Relaxed structures from a DFT study of Si substituting for Al at the coincidence interface of NiAl(110) with Si-terminated 3C-SiC(111)

They can include metastable forms and reference structures, such as a clean host or a free molecule. Learned potentials proposed many of the starting structures, and made any amorphous part.

A slab (Al59C56Ni60Si57, net moment 1.9 μB), relaxed in r2SCAN with the first 48 atoms held:
232
Lattice="0 8.0993 0 -14.3177 0 0 0 0 33.24" pbc="T T F"
Si -14.271 0.016 14.029
Si -2.995 0.574 14.04
Si -0.983 2.911 14
Si -4.018 3.498 13.998
Si -13.252 5.197 14.044
Si -1.98 5.768 14.022
Si -5.034 6.35 14.031
Si -8.126 6.944 14.022
Si -6.059 1.154 14.105
Si -9.154 1.729 14.142
Si -12.248 2.318 14.051
Si -7.07 4.089 14.058
Si -10.185 4.643 14.057
Si -11.228 7.547 14.056
C -2.678 2.324 14.635
C -5.705 2.917 14.592
C -0.622 4.632 14.622
C -3.672 5.217 14.618
C -12.92 6.954 14.571
C -1.64 7.537 14.625
C -4.682 0.003 14.721
C -10.888 1.192 14.744
C -13.958 1.771 14.692
C -8.787 3.513 14.713
C -11.867 4.051 14.686
C -6.752 5.821 14.674
C -9.829 6.373 14.699
C -7.776 0.564 14.789
Al -10.721 2.905 16.445
Ni -0.546 0.825 16.458
Ni -3.714 1.017 16.47
Al -13.605 2.851 16.503
Al -2.242 3.004 16.506
Al -5.167 3.062 16.527
Ni -9.293 4.966 16.465
Al -13.447 6.874 16.506
Al -2.092 6.977 16.52
Al -7.948 3.015 16.563
Ni -12.108 4.766 16.646
Ni -0.666 4.854 16.634
Ni -3.642 5.084 16.633
Ni -6.503 5.178 16.638
Al -10.624 6.894 16.598
Al -7.863 7.052 16.592
Al -5.022 7.127 16.579
Ni -11.882 0.852 16.651
Ni -6.678 0.978 16.685
Ni -9.283 0.918 16.761
Si -3.041 0.544 6.502
Si -6.114 1.131 6.515
Si -9.177 1.706 6.527
Si -12.236 2.282 6.518
Si -0.994 2.859 6.505
Si -4.072 3.437 6.508
Si -7.138 4.016 6.524
Si -10.189 4.599 6.529
Si -13.256 5.172 6.512
Si -2.015 5.748 6.5
Si -5.09 6.333 6.505
Si -8.151 6.918 6.52
Si -11.214 7.49 6.52
Si -14.284 8.065 6.506
C -7.808 0.56 7.126
C -10.873 1.133 7.127
C -13.941 1.711 7.104
C -2.697 2.289 7.098
C -5.767 2.871 7.121
C -8.83 3.446 7.137
C -11.888 4.026 7.122
C -0.642 4.604 7.099
C -3.718 5.184 7.096
C -6.787 5.763 7.113
C -9.846 6.345 7.125
C -12.914 6.919 7.111
C -1.669 7.493 7.096
C -4.743 8.077 7.102
Si -7.803 0.567 9.029
Si -10.869 1.142 9.028
Si -13.94 1.717 9.008
Si -2.695 2.296 9.002
Si -5.763 2.876 9.024
Si -8.824 3.453 9.039
Si -11.887 4.032 9.025
Si -0.64 4.612 9.001
Si -3.713 5.192 9.001
Si -6.781 5.771 9.016
Si -9.844 6.352 9.028
Si -12.912 6.925 9.014
Si -1.666 7.501 9.001
Si -4.737 8.083 9.007
C -12.57 0.569 9.635
C -1.327 1.146 9.613
C -4.396 1.723 9.628
C -13.591 3.458 9.622
C -2.342 4.042 9.605
C -5.413 4.624 9.626
C -8.478 5.201 9.643
C -11.542 5.779 9.639
C -0.294 6.355 9.62
C -3.367 6.934 9.616
C -6.435 7.513 9.634
C -7.459 2.304 9.662
C -10.522 2.88 9.66
C -9.5 8.096 9.651
Si -9.499 0.006 11.547
Si -12.573 0.575 11.53
Si -1.327 1.154 11.507
Si -4.392 1.73 11.529
Si -13.593 3.47 11.516
Si -2.339 4.053 11.497
Si -5.405 4.628 11.521
Si -8.472 5.2 11.537
Si -11.544 5.78 11.537
Si -0.29 6.361 11.52
Si -3.358 6.942 11.515
Si -6.424 7.523 11.53
Si -7.451 2.308 11.568
Si -10.519 2.886 11.562
C -14.276 0.018 12.13
C -3.024 0.584 12.138
C -0.978 2.897 12.112
C -4.032 3.479 12.106
C -13.238 5.202 12.133
C -1.99 5.793 12.117
C -5.059 6.376 12.136
C -8.129 6.953 12.148
C -6.089 1.149 12.181
C -9.153 1.736 12.216
C -12.23 2.316 12.159
C -7.105 4.06 12.155
C -10.169 4.632 12.162
C -11.192 7.53 12.16
Al -2.138 0.928 18.431
Al -13.555 0.883 18.502
Al -5.042 0.973 18.531
Ni -0.725 2.917 18.515
Ni -6.507 3.006 18.517
Ni -3.636 2.977 18.469
Al -2.141 4.977 18.546
Ni -12.105 6.945 18.514
Ni -3.557 7.025 18.533
Ni -0.65 6.976 18.45
Ni -12.137 2.879 18.557
Ni -9.333 2.94 18.552
Al -13.569 4.926 18.569
Al -10.701 4.939 18.576
Al -7.905 4.998 18.58
Al -5.037 5.02 18.576
Ni -9.277 7.008 18.618
Ni -6.455 7.058 18.62
Al -10.706 0.901 18.681
Al -7.897 0.951 18.698
Ni -3.559 0.922 20.486
Ni -0.72 0.934 20.491
Al -2.153 2.943 20.544
Ni -12.184 0.938 20.608
Ni -6.421 0.912 20.615
Al -13.608 2.941 20.573
Al -10.734 2.951 20.619
Al -7.874 2.961 20.613
Al -5.012 2.953 20.559
Ni -12.17 4.966 20.58
Ni -9.302 4.984 20.594
Ni -6.439 4.985 20.578
Ni -3.565 4.975 20.568
Ni -0.717 4.975 20.576
Al -13.595 6.999 20.558
Al -10.743 6.991 20.622
Al -4.985 7.009 20.602
Al -2.132 7.008 20.557
Ni -9.302 0.919 20.701
Al -7.858 6.999 20.659
Al -13.628 0.928 22.589
Al -10.759 0.93 22.643
Al -4.972 0.944 22.572
Al -2.147 0.921 22.559
Ni -9.295 2.939 22.65
Ni -6.418 2.941 22.622
Ni -12.188 2.953 22.642
Ni -3.561 2.957 22.603
Ni -0.729 2.958 22.622
Al -13.605 4.978 22.599
Al -10.74 4.975 22.615
Al -7.859 4.977 22.621
Al -4.999 4.955 22.579
Al -2.147 4.981 22.596
Ni -12.19 7.012 22.63
Ni -0.718 6.996 22.6
Al -7.841 0.922 22.651
Ni -9.311 7.012 22.66
Ni -6.368 7 22.712
Ni -3.603 6.991 22.683
Ni -12.194 0.929 24.63
Ni -9.303 0.926 24.638
Ni -6.365 0.875 24.627
Ni -3.598 0.88 24.602
Ni -0.73 0.93 24.6
Al -13.616 2.951 24.646
Al -7.84 2.954 24.643
Al -4.994 2.953 24.633
Al -2.165 2.951 24.629
Ni -12.181 4.969 24.62
Ni -9.302 4.975 24.615
Ni -6.38 5.03 24.617
Ni -3.608 5.025 24.615
Ni -0.722 4.967 24.617
Al -13.609 6.998 24.637
Si -4.985 7 24.637
Al -2.115 6.999 24.629
Al -10.739 2.953 24.654
Al -10.752 6.998 24.652
Al -7.886 7 24.655
Ni -9.283 2.947 26.546
Ni -0.739 2.952 26.549
Ni -6.363 7.004 26.486
Ni -3.617 7.002 26.483
Ni -12.18 2.947 26.557
Ni -6.42 2.952 26.552
Ni -3.575 2.954 26.551
Ni -12.183 7 26.558
Ni -9.313 7.004 26.558
Ni -0.713 6.998 26.552
Al -13.618 0.929 26.744
Al -10.741 0.93 26.742
Al -7.849 0.919 26.724
Al -2.153 0.919 26.726
Al -13.606 4.971 26.739
Al -10.734 4.971 26.737
Al -7.856 4.984 26.721
Al -2.154 4.984 26.725
Al -4.99 0.944 26.778
Al -5.001 4.961 26.775

A slab (Al59C56Ni60Si57, net moment 1.9 μB), relaxed in r2SCAN with the first 48 atoms held:
232
Lattice="0 8.0993 0 -14.3177 0 0 0 0 33.24" pbc="T T F"
Si -14.271 0.016 14.029
Si -2.995 0.574 14.04
Si -0.983 2.911 14
Si -4.018 3.498 13.998
Si -13.252 5.197 14.044
Si -1.98 5.768 14.022
Si -5.034 6.35 14.031
Si -8.126 6.944 14.022
Si -6.059 1.154 14.105
Si -9.154 1.729 14.142
Si -12.248 2.318 14.051
Si -7.07 4.089 14.058
Si -10.185 4.643 14.057
Si -11.228 7.547 14.056
C -2.678 2.324 14.635
C -5.705 2.917 14.592
C -0.622 4.632 14.622
C -3.672 5.217 14.618
C -12.92 6.954 14.571
C -1.64 7.537 14.625
C -4.682 0.003 14.721
C -10.888 1.192 14.744
C -13.958 1.771 14.692
C -8.787 3.513 14.713
C -11.867 4.051 14.686
C -6.752 5.821 14.674
C -9.829 6.373 14.699
C -7.776 0.564 14.789
Al -10.721 2.905 16.445
Ni -0.546 0.825 16.458
Ni -3.714 1.017 16.47
Al -13.605 2.851 16.503
Al -2.242 3.004 16.506
Al -5.167 3.062 16.527
Ni -9.293 4.966 16.465
Al -13.447 6.874 16.506
Al -2.092 6.977 16.52
Al -7.948 3.015 16.563
Ni -12.108 4.766 16.646
Ni -0.666 4.854 16.634
Ni -3.642 5.084 16.633
Ni -6.503 5.178 16.638
Al -10.624 6.894 16.598
Al -7.863 7.052 16.592
Al -5.022 7.127 16.579
Ni -11.882 0.852 16.651
Ni -6.678 0.978 16.685
Ni -9.283 0.918 16.761
Si -3.042 0.544 6.503
Si -6.114 1.131 6.515
Si -9.178 1.706 6.527
Si -12.237 2.282 6.518
Si -0.994 2.859 6.505
Si -4.072 3.437 6.508
Si -7.138 4.016 6.524
Si -10.189 4.599 6.529
Si -13.256 5.172 6.512
Si -2.015 5.748 6.5
Si -5.09 6.333 6.505
Si -8.151 6.918 6.52
Si -11.214 7.49 6.52
Si -14.284 8.065 6.506
C -7.808 0.56 7.126
C -10.874 1.133 7.127
C -13.941 1.711 7.104
C -2.697 2.289 7.098
C -5.767 2.871 7.121
C -8.83 3.446 7.137
C -11.889 4.026 7.122
C -0.642 4.604 7.099
C -3.718 5.184 7.097
C -6.787 5.763 7.113
C -9.846 6.345 7.125
C -12.914 6.919 7.111
C -1.67 7.493 7.096
C -4.743 8.077 7.102
Si -7.803 0.567 9.029
Si -10.869 1.142 9.028
Si -13.94 1.717 9.008
Si -2.695 2.296 9.002
Si -5.763 2.876 9.024
Si -8.825 3.453 9.039
Si -11.887 4.032 9.026
Si -0.64 4.612 9.002
Si -3.713 5.192 9.001
Si -6.781 5.771 9.016
Si -9.844 6.352 9.028
Si -12.912 6.925 9.014
Si -1.666 7.501 9.001
Si -4.737 8.083 9.007
C -12.57 0.569 9.634
C -1.327 1.146 9.613
C -4.396 1.723 9.629
C -13.591 3.458 9.622
C -2.342 4.042 9.605
C -5.413 4.624 9.626
C -8.479 5.201 9.643
C -11.542 5.779 9.639
C -0.294 6.355 9.62
C -3.368 6.934 9.616
C -6.436 7.514 9.634
C -7.46 2.304 9.662
C -10.523 2.88 9.66
C -9.501 8.096 9.651
Si -9.499 0.006 11.547
Si -12.574 0.575 11.53
Si -1.327 1.154 11.507
Si -4.392 1.73 11.529
Si -13.593 3.47 11.516
Si -2.34 4.053 11.497
Si -5.405 4.628 11.521
Si -8.472 5.2 11.537
Si -11.544 5.78 11.538
Si -0.29 6.361 11.52
Si -3.358 6.942 11.515
Si -6.425 7.523 11.53
Si -7.451 2.308 11.568
Si -10.519 2.886 11.562
C -14.276 0.018 12.13
C -3.024 0.584 12.138
C -0.979 2.897 12.112
C -4.033 3.479 12.106
C -13.239 5.202 12.133
C -1.99 5.793 12.117
C -5.059 6.376 12.136
C -8.129 6.953 12.148
C -6.089 1.149 12.181
C -9.153 1.736 12.216
C -12.23 2.316 12.159
C -7.105 4.06 12.155
C -10.17 4.632 12.162
C -11.192 7.531 12.16
Al -2.142 0.928 18.435
Al -13.557 0.882 18.5
Al -5.039 0.973 18.537
Ni -0.729 2.916 18.515
Ni -6.502 3.005 18.52
Ni -3.637 2.977 18.474
Al -2.144 4.975 18.549
Ni -12.106 6.943 18.514
Ni -3.558 7.025 18.531
Ni -0.654 6.976 18.451
Ni -12.138 2.878 18.555
Ni -9.329 2.939 18.553
Al -13.572 4.925 18.567
Al -10.701 4.937 18.572
Al -7.9 4.996 18.58
Al -5.034 5.017 18.581
Ni -9.275 7.006 18.615
Ni -6.451 7.057 18.616
Al -10.705 0.899 18.677
Al -7.892 0.951 18.698
Ni -3.561 0.917 20.507
Ni -0.719 0.934 20.49
Ni -12.186 0.934 20.604
Ni -6.418 0.909 20.627
Al -13.61 2.939 20.569
Al -10.736 2.949 20.611
Al -5.01 2.949 20.574
Al -2.155 2.941 20.55
Al -7.869 2.958 20.612
Ni -12.174 4.964 20.574
Ni -9.302 4.977 20.585
Ni -6.433 4.982 20.591
Ni -3.565 4.971 20.584
Ni -0.715 4.969 20.577
Al -13.598 6.997 20.556
Al -10.742 6.987 20.616
Al -7.864 6.996 20.646
Al -4.985 7.006 20.602
Al -2.124 7.006 20.552
Ni -9.302 0.919 20.694
Al -13.624 0.923 22.591
Al -10.759 0.924 22.632
Al -4.978 0.923 22.607
Al -2.136 0.922 22.567
Ni -9.299 2.939 22.634
Ni -6.422 2.938 22.632
Ni -12.191 2.952 22.625
Ni -3.561 2.952 22.617
Ni -0.716 2.953 22.624
Al -13.6 4.976 22.602
Al -10.741 4.974 22.603
Al -7.87 4.969 22.622
Al -4.998 4.968 22.61
Al -2.138 4.972 22.6
Ni -12.194 7.006 22.618
Ni -3.557 6.99 22.635
Ni -0.715 6.992 22.609
Al -7.852 0.923 22.652
Ni -9.302 7.006 22.651
Ni -6.419 6.994 22.662
Ni -12.18 0.924 24.633
Ni -9.318 0.92 24.645
Ni -6.429 0.919 24.644
Ni -3.555 0.922 24.612
Ni -0.707 0.924 24.611
Al -10.742 2.943 24.615
Al -4.999 2.947 24.647
Al -2.138 2.945 24.643
Ni -12.16 4.966 24.634
Ni -9.325 4.974 24.632
Ni -6.427 4.979 24.62
Ni -3.563 4.975 24.626
Ni -0.712 4.965 24.619
Al -13.597 6.995 24.648
Al -10.75 7.001 24.617
Al -2.129 6.998 24.645
Al -13.597 2.947 24.655
Al -7.873 2.949 24.659
Al -7.877 6.996 24.673
Al -4.993 7 24.661
Ni -6.44 2.947 26.561
Ni -3.568 2.948 26.556
Ni -0.705 2.947 26.564
Ni -12.111 3.003 26.565
Ni -9.368 3.005 26.561
Si -10.738 4.971 26.614
Ni -12.117 6.937 26.565
Ni -9.376 6.939 26.567
Ni -6.438 7.002 26.572
Ni -3.557 6.998 26.564
Ni -0.697 6.995 26.562
Al -13.58 0.922 26.74
Al -10.744 0.923 26.743
Al -7.894 0.924 26.738
Al -4.997 0.924 26.747
Al -2.131 0.923 26.745
Al -13.608 4.97 26.735
Al -7.859 4.972 26.731
Al -5.002 4.973 26.743
Al -2.138 4.972 26.743

A slab (Al59C56Ni60Si57, net moment 2.9 μB), relaxed in r2SCAN with the first 48 atoms held:
232
Lattice="0 8.0993 0 -14.3177 0 0 0 0 33.24" pbc="T T F"
Si -14.271 0.016 14.029
Si -2.995 0.574 14.04
Si -0.983 2.911 14
Si -4.018 3.498 13.998
Si -13.252 5.197 14.044
Si -1.98 5.768 14.022
Si -5.034 6.35 14.031
Si -8.126 6.944 14.022
Si -6.059 1.154 14.105
Si -9.154 1.729 14.142
Si -12.248 2.318 14.051
Si -7.07 4.089 14.058
Si -10.185 4.643 14.057
Si -11.228 7.547 14.056
C -2.678 2.324 14.635
C -5.705 2.917 14.592
C -0.622 4.632 14.622
C -3.672 5.217 14.618
C -12.92 6.954 14.571
C -1.64 7.537 14.625
C -4.682 0.003 14.721
C -10.888 1.192 14.744
C -13.958 1.771 14.692
C -8.787 3.513 14.713
C -11.867 4.051 14.686
C -6.752 5.821 14.674
C -9.829 6.373 14.699
C -7.776 0.564 14.789
Al -10.721 2.905 16.445
Ni -0.546 0.825 16.458
Ni -3.714 1.017 16.47
Al -13.605 2.851 16.503
Al -2.242 3.004 16.506
Al -5.167 3.062 16.527
Ni -9.293 4.966 16.465
Al -13.447 6.874 16.506
Al -2.092 6.977 16.52
Al -7.948 3.015 16.563
Ni -12.108 4.766 16.646
Ni -0.666 4.854 16.634
Ni -3.642 5.084 16.633
Ni -6.503 5.178 16.638
Al -10.624 6.894 16.598
Al -7.863 7.052 16.592
Al -5.022 7.127 16.579
Ni -11.882 0.852 16.651
Ni -6.678 0.978 16.685
Ni -9.283 0.918 16.761
Si -8.83 3.449 5.022
Si -3.039 0.543 6.475
Si -6.109 1.123 6.49
Si -12.249 2.278 6.492
Si -0.997 2.861 6.483
Si -4.068 3.441 6.48
Si -13.259 5.179 6.487
Si -2.013 5.749 6.479
Si -5.081 6.331 6.476
Si -8.154 6.916 6.49
Si -11.22 7.488 6.492
Si -14.289 8.065 6.482
Si -9.175 1.712 6.584
Si -7.142 4.015 6.585
Si -10.188 4.591 6.589
C -7.809 0.56 7.104
C -10.871 1.136 7.102
C -13.944 1.711 7.091
C -2.701 2.29 7.082
C -5.775 2.867 7.098
C -11.886 4.02 7.1
C -0.638 4.604 7.084
C -3.719 5.183 7.084
C -6.792 5.763 7.091
C -9.844 6.34 7.104
C -12.912 6.922 7.097
C -1.671 7.493 7.085
C -4.746 8.075 7.086
C -8.83 3.445 7.254
Si -7.802 0.563 9.028
Si -10.873 1.141 9.027
Si -13.943 1.717 8.997
Si -2.693 2.298 8.989
Si -5.76 2.875 9.024
Si -11.892 4.031 9.026
Si -0.64 4.614 8.99
Si -3.71 5.193 8.991
Si -6.779 5.771 9.016
Si -9.846 6.35 9.029
Si -12.915 6.926 9.005
Si -1.666 7.502 8.989
Si -4.734 8.083 8.995
Si -8.824 3.453 9.123
C -12.569 0.57 9.62
C -1.327 1.147 9.6
C -4.396 1.723 9.613
C -13.591 3.458 9.608
C -2.341 4.042 9.591
C -5.414 4.623 9.613
C -8.477 5.208 9.65
C -11.542 5.777 9.627
C -0.293 6.356 9.607
C -3.368 6.935 9.604
C -6.436 7.513 9.617
C -9.501 8.095 9.636
C -7.455 2.297 9.667
C -10.529 2.877 9.665
Si -9.501 0.005 11.548
Si -12.575 0.575 11.527
Si -1.327 1.155 11.502
Si -4.389 1.73 11.525
Si -13.594 3.471 11.513
Si -2.338 4.054 11.492
Si -5.403 4.627 11.52
Si -11.546 5.78 11.537
Si -0.291 6.362 11.515
Si -3.357 6.942 11.511
Si -6.422 7.522 11.529
Si -7.446 2.303 11.58
Si -10.526 2.883 11.574
Si -8.471 5.205 11.55
C -14.276 0.018 12.12
C -3.023 0.584 12.127
C -0.978 2.897 12.102
C -4.032 3.478 12.096
C -7.104 4.06 12.147
C -13.239 5.203 12.123
C -1.99 5.793 12.106
C -5.059 6.376 12.125
C -8.128 6.956 12.142
C -6.085 1.147 12.173
C -9.154 1.735 12.207
C -12.234 2.315 12.153
C -10.17 4.632 12.156
C -11.193 7.531 12.15
Al -2.138 0.927 18.43
Ni -0.646 6.976 18.446
Al -13.551 0.882 18.5
Al -5.043 0.973 18.532
Ni -12.134 2.877 18.55
Ni -9.334 2.939 18.548
Ni -0.722 2.916 18.509
Ni -6.509 3.003 18.517
Ni -3.637 2.979 18.469
Al -2.138 4.975 18.548
Ni -12.103 6.945 18.511
Ni -3.558 7.023 18.525
Al -13.564 4.925 18.572
Al -10.703 4.938 18.579
Al -7.908 4.995 18.586
Al -5.041 5.017 18.58
Ni -9.28 7.007 18.613
Ni -6.459 7.059 18.61
Al -10.706 0.899 18.68
Al -7.9 0.952 18.7
Ni -3.56 0.917 20.493
Ni -0.711 0.935 20.483
Al -2.15 2.941 20.537
Al -2.117 7.006 20.539
Ni -12.177 0.936 20.609
Ni -6.425 0.909 20.617
Al -13.599 2.939 20.57
Al -10.737 2.951 20.618
Al -7.881 2.96 20.614
Al -5.015 2.951 20.561
Ni -12.168 4.964 20.597
Ni -9.311 4.979 20.607
Ni -6.444 4.984 20.589
Ni -3.564 4.972 20.57
Ni -0.704 4.969 20.575
Al -13.588 6.997 20.559
Al -10.745 6.987 20.625
Al -7.875 6.996 20.647
Al -4.989 7.006 20.588
Ni -9.315 0.92 20.701
Al -2.137 0.922 22.547
Al -13.625 0.922 22.579
Al -7.849 0.923 22.638
Al -4.976 0.924 22.586
Ni -6.42 2.942 22.618
Ni -12.176 2.952 22.648
Ni -3.56 2.954 22.594
Ni -0.718 2.955 22.608
Al -13.587 4.975 22.619
Al -10.742 4.974 22.648
Al -7.885 4.97 22.635
Al -4.998 4.968 22.593
Al -2.138 4.972 22.584
Ni -12.178 7.004 22.644
Ni -6.416 6.992 22.644
Ni -3.557 6.989 22.611
Ni -0.716 6.988 22.598
Al -10.761 0.925 22.655
Ni -9.318 2.94 22.655
Ni -9.321 7.006 22.672
Ni -12.204 0.924 24.612
Ni -9.294 0.921 24.619
Ni -6.409 0.92 24.622
Ni -3.557 0.922 24.593
Ni -0.727 0.924 24.593
Al -13.624 2.948 24.624
Al -7.846 2.95 24.628
Al -4.99 2.948 24.622
Al -2.149 2.946 24.619
Ni -6.413 4.979 24.605
Ni -3.564 4.975 24.605
Ni -0.728 4.966 24.607
Al -13.624 6.994 24.622
Al -7.85 6.994 24.64
Al -4.984 6.998 24.636
Al -2.141 6.997 24.622
Al -10.741 2.961 24.709
Ni -12.165 4.967 24.677
Ni -9.319 4.972 24.675
Al -10.748 6.981 24.711
Ni -12.289 2.902 26.54
Ni -9.19 2.907 26.536
Ni -6.403 2.949 26.545
Ni -3.571 2.949 26.541
Ni -0.742 2.948 26.547
Ni -12.29 7.034 26.541
Ni -9.195 7.037 26.544
Ni -3.56 6.996 26.549
Ni -0.738 6.992 26.548
Ni -6.404 7 26.554
Al -10.743 0.922 26.697
Al -7.839 0.923 26.748
Al -4.985 0.923 26.737
Al -2.148 0.923 26.735
Al -13.627 4.97 26.721
Al -7.838 4.971 26.716
Al -4.992 4.973 26.732
Al -2.152 4.97 26.733
Al -13.638 0.92 26.751

A slab (Al59C56Ni60Si57, net moment 13.5 μB), relaxed in r2SCAN with the first 48 atoms held:
232
Lattice="0 8.0993 0 -14.3177 0 0 0 0 33.24" pbc="T T F"
Si -14.271 0.016 14.029
Si -2.995 0.574 14.04
Si -0.983 2.911 14
Si -4.018 3.498 13.998
Si -13.252 5.197 14.044
Si -1.98 5.768 14.022
Si -5.034 6.35 14.031
Si -8.126 6.944 14.022
Si -6.059 1.154 14.105
Si -9.154 1.729 14.142
Si -12.248 2.318 14.051
Si -7.07 4.089 14.058
Si -10.185 4.643 14.057
Si -11.228 7.547 14.056
C -2.678 2.324 14.635
C -5.705 2.917 14.592
C -0.622 4.632 14.622
C -3.672 5.217 14.618
C -12.92 6.954 14.571
C -1.64 7.537 14.625
C -4.682 0.003 14.721
C -10.888 1.192 14.744
C -13.958 1.771 14.692
C -8.787 3.513 14.713
C -11.867 4.051 14.686
C -6.752 5.821 14.674
C -9.829 6.373 14.699
C -7.776 0.564 14.789
Al -10.721 2.905 16.445
Ni -0.546 0.825 16.458
Ni -3.714 1.017 16.47
Al -13.605 2.851 16.503
Al -2.242 3.004 16.506
Al -5.167 3.062 16.527
Ni -9.293 4.966 16.465
Al -13.447 6.874 16.506
Al -2.092 6.977 16.52
Al -7.948 3.015 16.563
Ni -12.108 4.766 16.646
Ni -0.666 4.854 16.634
Ni -3.642 5.084 16.633
Ni -6.503 5.178 16.638
Al -10.624 6.894 16.598
Al -7.863 7.052 16.592
Al -5.022 7.127 16.579
Ni -11.882 0.852 16.651
Ni -6.678 0.978 16.685
Ni -9.283 0.918 16.761
Si -3.042 0.544 6.5
Si -6.113 1.128 6.512
Si -9.175 1.709 6.521
Si -12.237 2.284 6.515
Si -0.993 2.858 6.503
Si -4.07 3.438 6.506
Si -7.135 4.019 6.519
Si -10.193 4.599 6.524
Si -13.256 5.174 6.51
Si -2.016 5.751 6.498
Si -5.09 6.333 6.503
Si -8.154 6.916 6.517
Si -11.215 7.493 6.516
Si -14.284 8.065 6.504
C -7.809 0.559 7.125
C -10.872 1.136 7.125
C -13.941 1.709 7.106
C -2.697 2.289 7.099
C -5.767 2.87 7.119
C -8.83 3.448 7.134
C -11.891 4.026 7.123
C -0.644 4.603 7.098
C -3.719 5.183 7.098
C -6.787 5.764 7.114
C -9.85 6.344 7.125
C -12.915 6.918 7.112
C -1.67 7.495 7.097
C -4.742 8.076 7.104
Si -7.803 0.566 9.028
Si -10.869 1.142 9.027
Si -13.94 1.716 9.009
Si -2.695 2.296 9.003
Si -5.763 2.876 9.024
Si -8.824 3.454 9.037
Si -11.888 4.032 9.027
Si -0.64 4.611 9.002
Si -3.714 5.191 9.002
Si -6.781 5.772 9.017
Si -9.845 6.351 9.027
Si -12.912 6.924 9.015
Si -1.666 7.501 9.002
Si -4.737 8.082 9.008
C -12.569 0.569 9.634
C -1.327 1.146 9.613
C -4.396 1.723 9.628
C -13.592 3.458 9.622
C -2.342 4.041 9.605
C -5.414 4.623 9.625
C -8.479 5.202 9.642
C -11.542 5.778 9.64
C -0.294 6.355 9.619
C -3.367 6.933 9.616
C -6.436 7.514 9.633
C -9.501 8.096 9.649
C -7.46 2.304 9.659
C -10.522 2.881 9.658
Si -9.499 0.006 11.547
Si -12.573 0.575 11.53
Si -1.327 1.154 11.508
Si -4.392 1.73 11.529
Si -13.593 3.47 11.517
Si -2.339 4.053 11.498
Si -5.405 4.628 11.521
Si -8.472 5.2 11.536
Si -11.544 5.78 11.538
Si -0.29 6.361 11.52
Si -3.358 6.941 11.515
Si -6.424 7.523 11.53
Si -7.451 2.308 11.567
Si -10.519 2.886 11.561
C -14.276 0.018 12.13
C -3.024 0.584 12.137
C -0.978 2.897 12.111
C -4.033 3.479 12.106
C -13.238 5.202 12.132
C -1.989 5.793 12.116
C -5.059 6.376 12.135
C -8.129 6.953 12.147
C -6.089 1.149 12.18
C -9.153 1.736 12.214
C -12.23 2.316 12.158
C -7.105 4.06 12.154
C -10.169 4.632 12.162
C -11.192 7.531 12.16
Al -2.14 0.928 18.431
Ni -0.649 6.974 18.45
Al -13.553 0.882 18.499
Al -5.043 0.973 18.535
Ni -0.724 2.916 18.514
Ni -6.508 3.005 18.52
Ni -3.639 2.978 18.472
Al -2.143 4.975 18.546
Ni -12.102 6.945 18.514
Ni -3.56 7.025 18.528
Ni -12.133 2.877 18.555
Ni -9.331 2.939 18.553
Al -13.566 4.925 18.566
Al -10.701 4.937 18.574
Al -7.904 4.995 18.582
Al -5.04 5.017 18.579
Ni -9.277 7.006 18.616
Ni -6.457 7.058 18.616
Al -10.704 0.899 18.68
Al -7.896 0.951 18.7
Ni -3.563 0.916 20.499
Ni -0.713 0.934 20.487
Al -2.153 2.941 20.538
Al -2.122 7.004 20.54
Ni -12.179 0.934 20.609
Ni -6.425 0.908 20.627
Al -13.601 2.938 20.567
Al -10.735 2.948 20.62
Al -5.016 2.949 20.566
Al -7.875 2.958 20.618
Ni -12.166 4.964 20.58
Ni -9.307 4.977 20.593
Ni -6.44 4.982 20.59
Ni -3.57 4.971 20.573
Ni -0.707 4.969 20.567
Al -13.589 6.997 20.555
Al -10.741 6.988 20.626
Al -4.991 7.006 20.594
Ni -9.306 0.919 20.705
Al -7.87 6.996 20.651
Al -2.139 0.922 22.547
Al -13.626 0.922 22.59
Al -4.974 0.922 22.599
Ni -12.189 2.948 22.642
Ni -6.416 2.938 22.631
Ni -3.565 2.955 22.591
Ni -0.714 2.955 22.603
Al -13.603 4.975 22.601
Al -10.741 4.973 22.618
Al -7.869 4.968 22.622
Al -4.997 4.967 22.606
Al -2.138 4.971 22.582
Ni -12.192 7.007 22.635
Ni -3.562 6.986 22.611
Ni -0.713 6.989 22.588
Al -10.763 0.923 22.652
Al -7.846 0.922 22.657
Ni -9.305 2.933 22.655
Ni -9.308 7.009 22.672
Ni -6.413 6.993 22.66
Ni -12.208 0.924 24.638
Ni -9.305 0.92 24.648
Ni -6.396 0.918 24.641
Ni -3.546 0.921 24.605
Ni -0.733 0.923 24.603
Al -4.982 2.948 24.646
Al -2.144 2.939 24.594
Ni -12.181 4.965 24.618
Ni -9.305 4.972 24.623
Ni -6.424 4.978 24.618
Ni -3.545 4.975 24.63
Ni -0.734 4.965 24.631
Al -13.621 6.994 24.648
Al -2.134 7.003 24.597
Al -13.623 2.946 24.654
Al -10.747 2.946 24.661
Al -7.854 2.947 24.656
Al -10.755 6.995 24.662
Al -7.859 6.996 24.669
Al -4.976 6.996 24.661
Ni -12.192 2.941 26.564
Ni -9.299 2.94 26.558
Ni -6.411 2.946 26.559
Ni -3.506 3.008 26.555
Ni -0.786 3.007 26.561
Si -2.141 4.97 26.61
Ni -3.493 6.933 26.564
Ni -0.776 6.934 26.559
Ni -12.196 6.997 26.565
Ni -9.309 7.001 26.564
Ni -6.41 7 26.569
Al -13.644 0.922 26.738
Al -10.753 0.922 26.747
Al -7.853 0.922 26.745
Al -4.958 0.922 26.736
Al -2.141 0.922 26.735
Al -13.593 4.969 26.735
Al -10.739 4.969 26.742
Al -7.866 4.971 26.741
Al -5.008 4.971 26.733
